Relaxed structures: Ca2Pt5AuAl4

A uniaxial stress strained Ca2Pt5AuAl4 along [001]. Positive strain is tensile. Indices refer to the conventional cell of the ordered crystal (Cmmm). On the hexagonal axes of the simpler crystal in which Au and Pt aren't told apart, [001] is of the type <0001>. The atoms and the rest of the lattice relaxed, so that the only stress is the imposed one.

Ca2Pt5AuAl4 (Cmmm), relaxed in PBEsol (our DFT code):
{"group": "Cmmm", "cell": {"a": 5.557, "b": 9.682, "c": 7.882}, "sites": [["Al", "8n", 0, 0.3282, 0.2524], ["Au", "2b", 0, 0.5, 0], ["Ca", "4k", 0, 0, 0.2614], ["Pt", "2c", 0, 0.5, 0.5], ["Pt", "4e", 0.25, 0.25, 0], ["Pt", "4f", 0.25, 0.25, 0.5]]}

Ca2Pt5AuAl4 (Cmmm), relaxed in optB88-vdW (VASP):
{"group": "Cmmm", "cell": {"a": 5.637, "b": 9.859, "c": 7.887}, "sites": [["Al", "8n", 0, 0.3279, 0.2522], ["Au", "2b", 0, 0.5, 0], ["Ca", "4k", 0, 0, 0.2601], ["Pt", "2c", 0, 0.5, 0.5], ["Pt", "4e", 0.25, 0.25, 0], ["Pt", "4f", 0.25, 0.25, 0.5]]}

Ca2Pt5AuAl4 (Cmmm), relaxed in r2SCAN-L (VASP):
{"group": "Cmmm", "cell": {"a": 5.623, "b": 9.837, "c": 7.877}, "sites": [["Al", "8n", 0, 0.3277, 0.2524], ["Au", "2b", 0, 0.5, 0], ["Ca", "4k", 0, 0, 0.2597], ["Pt", "2c", 0, 0.5, 0.5], ["Pt", "4e", 0.25, 0.25, 0], ["Pt", "4f", 0.25, 0.25, 0.5]]}

Ca2Pt5AuAl4 (Cmmm), relaxed in HSE12 (our DFT code):
{"group": "Cmmm", "cell": {"a": 5.594, "b": 9.774, "c": 7.848}, "sites": [["Al", "8n", 0, 0.3271, 0.2529], ["Au", "2b", 0, 0.5, 0], ["Ca", "4k", 0, 0, 0.2609], ["Pt", "2c", 0, 0.5, 0.5], ["Pt", "4e", 0.25, 0.25, 0], ["Pt", "4f", 0.25, 0.25, 0.5]]}

Ca2Pt5AuAl4 (Cmmm), relaxed in WC (SIESTA):
{"group": "Cmmm", "cell": {"a": 5.572, "b": 9.732, "c": 7.932}, "sites": [["Al", "8n", 0, 0.3281, 0.2521], ["Au", "2b", 0, 0.5, 0], ["Ca", "4k", 0, 0, 0.2626], ["Pt", "2c", 0, 0.5, 0.5], ["Pt", "4e", 0.25, 0.25, 0], ["Pt", "4f", 0.25, 0.25, 0.5]]}

Ca2Pt5AuAl4 (Cmmm), -0.75% uniaxial strain along [001], relaxed in PBEsol (our DFT code):
{"group": "Cmmm", "cell": {"a": 5.568, "b": 9.707, "c": 7.823}, "sites": [["Al", "8n", 0, 0.3283, 0.2523], ["Au", "2b", 0, 0.5, 0], ["Ca", "4k", 0, 0, 0.2606], ["Pt", "2c", 0, 0.5, 0.5], ["Pt", "4e", 0.25, 0.25, 0], ["Pt", "4f", 0.25, 0.25, 0.5]]}

Ca2Pt5AuAl4 (Cmmm), -0.75% uniaxial strain along [001], relaxed in r2SCAN (our DFT code):
{"group": "Cmmm", "cell": {"a": 5.605, "b": 9.79, "c": 7.804}, "sites": [["Al", "8n", 0, 0.328, 0.2524], ["Au", "2b", 0, 0.5, 0], ["Ca", "4k", 0, 0, 0.2595], ["Pt", "2c", 0, 0.5, 0.5], ["Pt", "4e", 0.25, 0.25, 0], ["Pt", "4f", 0.25, 0.25, 0.5]]}

Ca2Pt5AuAl4 (Cmmm), -0.75% uniaxial strain along [001], relaxed in HSE12 (our DFT code):
{"group": "Cmmm", "cell": {"a": 5.605, "b": 9.798, "c": 7.791}, "sites": [["Al", "8n", 0, 0.327, 0.2527], ["Au", "2b", 0, 0.5, 0], ["Ca", "4k", 0, 0, 0.2601], ["Pt", "2c", 0, 0.5, 0.5], ["Pt", "4e", 0.25, 0.25, 0], ["Pt", "4f", 0.25, 0.25, 0.5]]}

Ca2Pt5AuAl4 (Cmmm), -0.75% uniaxial strain along [001], relaxed in WC (SIESTA):
{"group": "Cmmm", "cell": {"a": 5.584, "b": 9.755, "c": 7.872}, "sites": [["Al", "8n", 0, 0.3282, 0.252], ["Au", "2b", 0, 0.5, 0], ["Ca", "4k", 0, 0, 0.2616], ["Pt", "2c", 0, 0.5, 0.5], ["Pt", "4e", 0.25, 0.25, 0], ["Pt", "4f", 0.25, 0.25, 0.5]]}

Ca2Pt5AuAl4 (Cmmm), +0.75% uniaxial strain along [001], relaxed in PBEsol (our DFT code):
{"group": "Cmmm", "cell": {"a": 5.545, "b": 9.657, "c": 7.942}, "sites": [["Al", "8n", 0, 0.3281, 0.2526], ["Au", "2b", 0, 0.5, 0], ["Ca", "4k", 0, 0, 0.2623], ["Pt", "2c", 0, 0.5, 0.5], ["Pt", "4e", 0.25, 0.25, 0], ["Pt", "4f", 0.25, 0.25, 0.5]]}

Ca2Pt5AuAl4 (Cmmm), +0.75% uniaxial strain along [001], relaxed in r2SCAN (our DFT code):
{"group": "Cmmm", "cell": {"a": 5.583, "b": 9.741, "c": 7.922}, "sites": [["Al", "8n", 0, 0.3279, 0.2527], ["Au", "2b", 0, 0.5, 0], ["Ca", "4k", 0, 0, 0.2611], ["Pt", "2c", 0, 0.5, 0.5], ["Pt", "4e", 0.25, 0.25, 0], ["Pt", "4f", 0.25, 0.25, 0.5]]}

Ca2Pt5AuAl4 (Cmmm), +0.75% uniaxial strain along [001], relaxed in HSE12 (our DFT code):
{"group": "Cmmm", "cell": {"a": 5.582, "b": 9.75, "c": 7.909}, "sites": [["Al", "8n", 0, 0.3271, 0.253], ["Au", "2b", 0, 0.5, 0], ["Ca", "4k", 0, 0, 0.2618], ["Pt", "2c", 0, 0.5, 0.5], ["Pt", "4e", 0.25, 0.25, 0], ["Pt", "4f", 0.25, 0.25, 0.5]]}

Ca2Pt5AuAl4 (Cmmm), +0.75% uniaxial strain along [001], relaxed in WC (SIESTA):
{"group": "Cmmm", "cell": {"a": 5.56, "b": 9.707, "c": 7.991}, "sites": [["Al", "8n", 0, 0.328, 0.2522], ["Au", "2b", 0, 0.5, 0], ["Ca", "4k", 0, 0, 0.2638], ["Pt", "2c", 0, 0.5, 0.5], ["Pt", "4e", 0.25, 0.25, 0], ["Pt", "4f", 0.25, 0.25, 0.5]]}

Ca2Pt5AuAl4 (Cmmm), +1.5% uniaxial strain along [001], relaxed in PBEsol (our DFT code):
{"group": "Cmmm", "cell": {"a": 5.534, "b": 9.633, "c": 8.001}, "sites": [["Al", "8n", 0, 0.328, 0.2527], ["Au", "2b", 0, 0.5, 0], ["Ca", "4k", 0, 0, 0.2632], ["Pt", "2c", 0, 0.5, 0.5], ["Pt", "4e", 0.25, 0.25, 0], ["Pt", "4f", 0.25, 0.25, 0.5]]}

Ca2Pt5AuAl4 (Cmmm), +1.5% uniaxial strain along [001], relaxed in optB88-vdW (VASP):
{"group": "Cmmm", "cell": {"a": 5.614, "b": 9.806, "c": 8.007}, "sites": [["Al", "8n", 0, 0.3277, 0.2525], ["Au", "2b", 0, 0.5, 0], ["Ca", "4k", 0, 0, 0.2621], ["Pt", "2c", 0, 0.5, 0.5], ["Pt", "4e", 0.25, 0.25, 0], ["Pt", "4f", 0.25, 0.25, 0.5]]}

Ca2Pt5AuAl4 (Cmmm), +1.5% uniaxial strain along [001], relaxed in r2SCAN (our DFT code):
{"group": "Cmmm", "cell": {"a": 5.572, "b": 9.716, "c": 7.981}, "sites": [["Al", "8n", 0, 0.3278, 0.2528], ["Au", "2b", 0, 0.5, 0], ["Ca", "4k", 0, 0, 0.262], ["Pt", "2c", 0, 0.5, 0.5], ["Pt", "4e", 0.25, 0.25, 0], ["Pt", "4f", 0.25, 0.25, 0.5]]}

Ca2Pt5AuAl4 (Cmmm), +1.5% uniaxial strain along [001], relaxed in r2SCAN-L (VASP):
{"group": "Cmmm", "cell": {"a": 5.599, "b": 9.784, "c": 7.996}, "sites": [["Al", "8n", 0, 0.3275, 0.2525], ["Au", "2b", 0, 0.5, 0], ["Ca", "4k", 0, 0, 0.2619], ["Pt", "2c", 0, 0.5, 0.5], ["Pt", "4e", 0.25, 0.25, 0], ["Pt", "4f", 0.25, 0.25, 0.5]]}

Ca2Pt5AuAl4 (Cmmm), +1.5% uniaxial strain along [001], relaxed in HSE12 (our DFT code):
{"group": "Cmmm", "cell": {"a": 5.571, "b": 9.728, "c": 7.967}, "sites": [["Al", "8n", 0, 0.3271, 0.2532], ["Au", "2b", 0, 0.5, 0], ["Ca", "4k", 0, 0, 0.2627], ["Pt", "2c", 0, 0.5, 0.5], ["Pt", "4e", 0.25, 0.25, 0], ["Pt", "4f", 0.25, 0.25, 0.5]]}

Ca2Pt5AuAl4 (Cmmm), +1.5% uniaxial strain along [001], relaxed in HSE06 (our DFT code):
{"group": "Cmmm", "cell": {"a": 5.573, "b": 9.732, "c": 7.98}, "sites": [["Al", "8n", 0, 0.3273, 0.2531], ["Au", "2b", 0, 0.5, 0], ["Ca", "4k", 0, 0, 0.2626], ["Pt", "2c", 0, 0.5, 0.5], ["Pt", "4e", 0.25, 0.25, 0], ["Pt", "4f", 0.25, 0.25, 0.5]]}

Ca2Pt5AuAl4 (Cmmm), +1.5% uniaxial strain along [001], relaxed in WC (SIESTA):
{"group": "Cmmm", "cell": {"a": 5.548, "b": 9.685, "c": 8.051}, "sites": [["Al", "8n", 0, 0.328, 0.2524], ["Au", "2b", 0, 0.5, 0], ["Ca", "4k", 0, 0, 0.2652], ["Pt", "2c", 0, 0.5, 0.5], ["Pt", "4e", 0.25, 0.25, 0], ["Pt", "4f", 0.25, 0.25, 0.5]]}

Ca2Pt5AuAl4 (Cmmm), +1.5% uniaxial strain along [001], other dimensions held, relaxed in PBEsol (our DFT code):
{"group": "Cmmm", "cell": {"a": 5.557, "b": 9.682, "c": 8.001}, "sites": [["Al", "8n", 0, 0.328, 0.2527], ["Au", "2b", 0, 0.5, 0], ["Ca", "4k", 0, 0, 0.2631], ["Pt", "2c", 0, 0.5, 0.5], ["Pt", "4e", 0.25, 0.25, 0], ["Pt", "4f", 0.25, 0.25, 0.5]]}

Ca2Pt5AuAl4 (Cmmm), +1.5% uniaxial strain along [001], other dimensions held, relaxed in r2SCAN (our DFT code):
{"group": "Cmmm", "cell": {"a": 5.593, "b": 9.764, "c": 7.981}, "sites": [["Al", "8n", 0, 0.3277, 0.2528], ["Au", "2b", 0, 0.5, 0], ["Ca", "4k", 0, 0, 0.2618], ["Pt", "2c", 0, 0.5, 0.5], ["Pt", "4e", 0.25, 0.25, 0], ["Pt", "4f", 0.25, 0.25, 0.5]]}

Ca2Pt5AuAl4 (Cmmm), +1.5% uniaxial strain along [001], other dimensions held, relaxed in HSE12 (our DFT code):
{"group": "Cmmm", "cell": {"a": 5.594, "b": 9.775, "c": 7.967}, "sites": [["Al", "8n", 0, 0.3269, 0.2532], ["Au", "2b", 0, 0.5, 0], ["Ca", "4k", 0, 0, 0.2625], ["Pt", "2c", 0, 0.5, 0.5], ["Pt", "4e", 0.25, 0.25, 0], ["Pt", "4f", 0.25, 0.25, 0.5]]}

Ca2Pt5AuAl4 (Cmmm), +1.5% uniaxial strain along [001], other dimensions held, relaxed in WC (SIESTA):
{"group": "Cmmm", "cell": {"a": 5.572, "b": 9.732, "c": 8.051}, "sites": [["Al", "8n", 0, 0.3279, 0.2523], ["Au", "2b", 0, 0.5, 0], ["Ca", "4k", 0, 0, 0.2649], ["Pt", "2c", 0, 0.5, 0.5], ["Pt", "4e", 0.25, 0.25, 0], ["Pt", "4f", 0.25, 0.25, 0.5]]}
